Crystal record: CaNiRuGe2 (I-4m2)

CaNiRuGe2 was modelled from CaCoRuGe2 (I-4m2; itself a constructed crystal) by replacing Co by Ni.

Method
Structure relaxed by r2SCAN in our DFT code. Relaxed separately: PBEsol (our DFT code).

Computing times, on virtual CPUs of a shared AMD EPYC server
Method | k-points | One run
r2SCAN (our DFT code) | 9×9×9 | 58 s on 1 CPU
PBEsol (our DFT code) | 9×9×9 | 45 s on 1 CPU
SCAN (GPAW) | 9×9×9 | not given
HSE06 (our DFT code) | 7×7×7 | 62 s on 4 CPUs
HSE12 (our DFT code) | 7×7×7 | 62 s on 4 CPUs
PBEsol+DMFT (w2dynamics) | 12×12×12 | not given
One run is the wall time to compute the 5-atom cell from scratch, at fixed geometry with those k-points, plus any analysis of its bands, orbitals and charges, which differs between methods. DMFT's k-points and times are for primitive cells, which can have fewer atoms, and one run covers its bands and all the iterations of its loop.

The properties listed below are for a state with no moment on Ni. The plasma energy is the unscreened one, from the bands' slopes on the Fermi surface, which was sampled on a fine grid of its own, and not on the k-mesh. It is not the plasmon's energy, which is shifted by transitions between bands. Among metals that have been measured, Drude fits to optical data mostly come within 10% of such values for simple and noble metals. They are up to about 40% lower for transition metals and their compounds, and lower still for strongly correlated ones. The mean over directions is a root mean square. The resistivity is only the part that phonons cause in a perfect, ordered crystal, by the Boltzmann equation with harmonic phonons and no thermal expansion. In tests, half of 74 compounds measured 1.1 to 2 times r2SCAN's value, or 1.2 to 2.1 times PBEsol's, in part from their defects. A quarter measured more, carbides often several times as much, and a few about a third less than was computed. The mean over directions is the inverse of the mean conductivity, and is near a polycrystal's value.

Structure
The crystal is tetragonal (I-4m2). Its primitive cell in POSCAR format:
CaNiRuGe2
1.0
0 -4.0321 0
-4.0321 0 0
2.016 -2.016 -5.2651
Ca Ni Ge Ru
1 1 2 1
Direct
0 0 0
0.25 0.25 0.5
0.3728 0.6272 0.2544
0.6272 0.3728 0.7456
0.75 0.75 0.5

Properties
Method | Formation energy (eV/atom) | Volume per atom (Å³) | Resistivity from phonons at 300 K (mean over directions), in μΩ cm | Drude plasma energy (mean over directions), in eV
r2SCAN | −0.572 | 17.12 | 15.9 | 4.04
PBEsol | −0.558 | 16.80 | 16.5 | 3.99

It has no band gap in r2SCAN. It has none in HSE06 or HSE12 either. Dynamical mean-field theory (PBEsol+DMFT in w2dynamics; U = 8.5 eV and J = 0.93 eV on Ni d; U = 4.7 eV and J = 0.62 eV on Ru d) describes the paramagnet at 600 K. Such results depend on U and J. The paramagnet is a Fermi liquid. It has a mass enhancement of 1.1 and no large unscreened d moment.

Stability
At 0 K, r2SCAN finds no imaginary vibration in a supercell of 320 atoms.